Relaxed crystal structures

Sr2ZnWN4 (P21/m), relaxed in r2SCAN:
{"group": "P2_1/m", "cell": {"a": 6.252, "b": 5.902, "c": 6.744, "beta": 105.99}, "sites": [["Sr", "2e", 0.2172, 0.25, 0.4306], ["Sr", "2e", 0.2495, 0.25, 0.9365], ["Zn", "2e", 0.7024, 0.25, 0.305], ["W", "2e", 0.7079, 0.25, 0.7996], ["N", "2e", 0.8769, 0.25, 0.0795], ["N", "2e", 0.8878, 0.25, 0.6125], ["N", "4f", 0.4797, 0.5037, 0.2488]]}

Ca2ZnWN4 (P21/m), relaxed in r2SCAN:
{"group": "P2_1/m", "cell": {"a": 5.939, "b": 5.802, "c": 6.523, "beta": 106.15}, "sites": [["Ca", "2e", 0.2322, 0.25, 0.4323], ["Ca", "2e", 0.266, 0.25, 0.943], ["Zn", "2e", 0.7189, 0.25, 0.3089], ["W", "2e", 0.7263, 0.25, 0.8044], ["N", "2e", 0.9078, 0.25, 0.0901], ["N", "2e", 0.9194, 0.25, 0.6177], ["N", "4f", 0.4764, 0.5019, 0.2467]]}

La2ZnGeN4 (P21/m), relaxed in r2SCAN:
{"group": "P2_1/m", "cell": {"a": 5.977, "b": 5.794, "c": 6.752, "beta": 106.46}, "sites": [["La", "2e", 0.2414, 0.25, 0.0604], ["La", "2e", 0.2583, 0.25, 0.5657], ["Zn", "2e", 0.7805, 0.25, 0.6929], ["Ge", "2e", 0.7746, 0.25, 0.195], ["N", "2e", 0.5901, 0.25, 0.3848], ["N", "2e", 0.5949, 0.25, 0.9114], ["N", "4f", 0.0223, 0.5026, 0.7522]]}

ZnThN2 (Cmcm), relaxed in r2SCAN:
{"group": "Cmcm", "cell": {"a": 3.385, "b": 11.175, "c": 5.807}, "sites": [["Zn", "4c", 0, 0.1245, 0.25], ["Th", "4c", 0, 0.3831, 0.25], ["N", "4a", 0, 0, 0], ["N", "4c", 0, 0.7286, 0.25]]}

NaZnWN3 (Cmme), relaxed in r2SCAN:
{"group": "Cmme", "cell": {"a": 6.001, "b": 10.116, "c": 6.273}, "sites": [["Na", "4g", 0, 0.25, 0.1755], ["Zn", "4a", 0.25, 0, 0], ["W", "4g", 0, 0.25, 0.6779], ["N", "4f", 0.25, 0.25, 0.5], ["N", "8m", 0, 0.1061, 0.8567]]}

NaZnN3Te (Aem2), relaxed in r2SCAN:
{"group": "Aem2", "cell": {"a": 6.493, "b": 10.005, "c": 5.903}, "sites": [["Zn", "4a", 0, 0, 0.12], ["Te", "4c", 0.6725, 0.25, 0.3405], ["Na", "4c", 0.1438, 0.25, 0.3149], ["N", "4c", 0.4283, 0.25, 0.5315], ["N", "8d", 0.8527, 0.1, 0.3722]]}

KZn2ReN4 (I-42m), relaxed in r2SCAN:
{"group": "I-42m", "cell": {"a": 5.301, "c": 7.731}, "sites": [["K", "2a", 0, 0, 0], ["Zn", "4d", 0, 0.5, 0.25], ["Re", "2b", 0, 0, 0.5], ["N", "8i", 0.1931, 0.1931, 0.3577]]}

NaZn2ReN4 (P-1), relaxed in r2SCAN:
{"group": "P-1", "cell": {"a": 5.349, "b": 5.446, "c": 8.639, "alpha": 84.41, "beta": 72.35, "gamma": 60.86}, "sites": [["Na", "1a", 0, 0, 0], ["Na", "1g", 0, 0.5, 0.5], ["Zn", "2i", 0.1787, 0.452, 0.1091], ["Zn", "2i", 0.2862, 0.8392, 0.6952], ["Re", "2i", 0.4354, 0.7943, 0.2597], ["N", "2i", 0.1095, 0.7936, 0.2355], ["N", "2i", 0.2237, 0.53, 0.8558], ["N", "2i", 0.4213, 0.7766, 0.4643], ["N", "2i", 0.4548, 0.1157, 0.1926]]}

KZn2ReN4 (P3), relaxed in r2SCAN:
{"group": "P3", "cell": {"a": 5.493, "c": 9.999}, "sites": [["K", "1a", 0, 0, 0], ["K", "1b", "1/3", "2/3", 0.4807], ["Zn", "1a", 0, 0, 0.2871], ["Zn", "1a", 0, 0, 0.7126], ["Zn", "1b", "1/3", "2/3", 0.1743], ["Zn", "1c", "2/3", "1/3", 0.821], ["Re", "1b", "1/3", "2/3", 0.807], ["Re", "1c", "2/3", "1/3", 0.1989], ["N", "1b", "1/3", "2/3", 0.9812], ["N", "1c", "2/3", "1/3", 0.0241], ["N", "3d", 0.0183, 0.6658, 0.7449], ["N", "3d", 0.3517, 0.3384, 0.2584]]}

BaZn2WN4 (I-42m), relaxed in LDA:
{"group": "I-42m", "cell": {"a": 5.373, "c": 7.529}, "sites": [["Ba", "2a", 0, 0, 0], ["Zn", "4d", 0, 0.5, 0.25], ["W", "2b", 0, 0, 0.5], ["N", "8i", 0.1935, 0.1935, 0.3477]]}

MgZnTh2N4 (Pmc21), relaxed in r2SCAN:
{"group": "Pmc2_1", "cell": {"a": 3.392, "b": 11.173, "c": 5.835}, "sites": [["Zn", "2a", 0, 0.1411, 0.202], ["N", "2a", 0, 0.9905, 0.4615], ["N", "2b", 0.5, 0.231, 0.3084], ["Th", "2b", 0.5, 0.8934, 0.1946], ["Mg", "2b", 0.5, 0.6431, 0.4238], ["N", "2b", 0.5, 0.4963, 0.1652], ["N", "2a", 0, 0.7338, 0.2742], ["Th", "2a", 0, 0.3894, 0.4286]]}

MgZnTh2N4 (Pmma), relaxed in r2SCAN:
{"group": "Pmma", "cell": {"a": 5.866, "b": 3.392, "c": 11.278}, "sites": [["Mg", "2e", 0.25, 0, 0.1253], ["Zn", "2f", 0.25, 0.5, 0.6249], ["Th", "2e", 0.25, 0, 0.3867], ["Th", "2f", 0.25, 0.5, 0.8821], ["N", "2a", 0, 0, 0], ["N", "2d", 0, 0.5, 0.5], ["N", "2e", 0.25, 0, 0.73], ["N", "2f", 0.25, 0.5, 0.2344]]}

MgZnTh2N4 (Pmc21), relaxed in LDA:
{"group": "Pmc2_1", "cell": {"a": 3.349, "b": 11.028, "c": 5.727}, "sites": [["Zn", "2a", 0, 0.1408, 0.202], ["N", "2a", 0, 0.9899, 0.4582], ["N", "2b", 0.5, 0.2302, 0.3059], ["Th", "2b", 0.5, 0.8936, 0.1941], ["Mg", "2b", 0.5, 0.6447, 0.4287], ["N", "2b", 0.5, 0.4954, 0.1713], ["N", "2a", 0, 0.7342, 0.2739], ["Th", "2a", 0, 0.3897, 0.429]]}
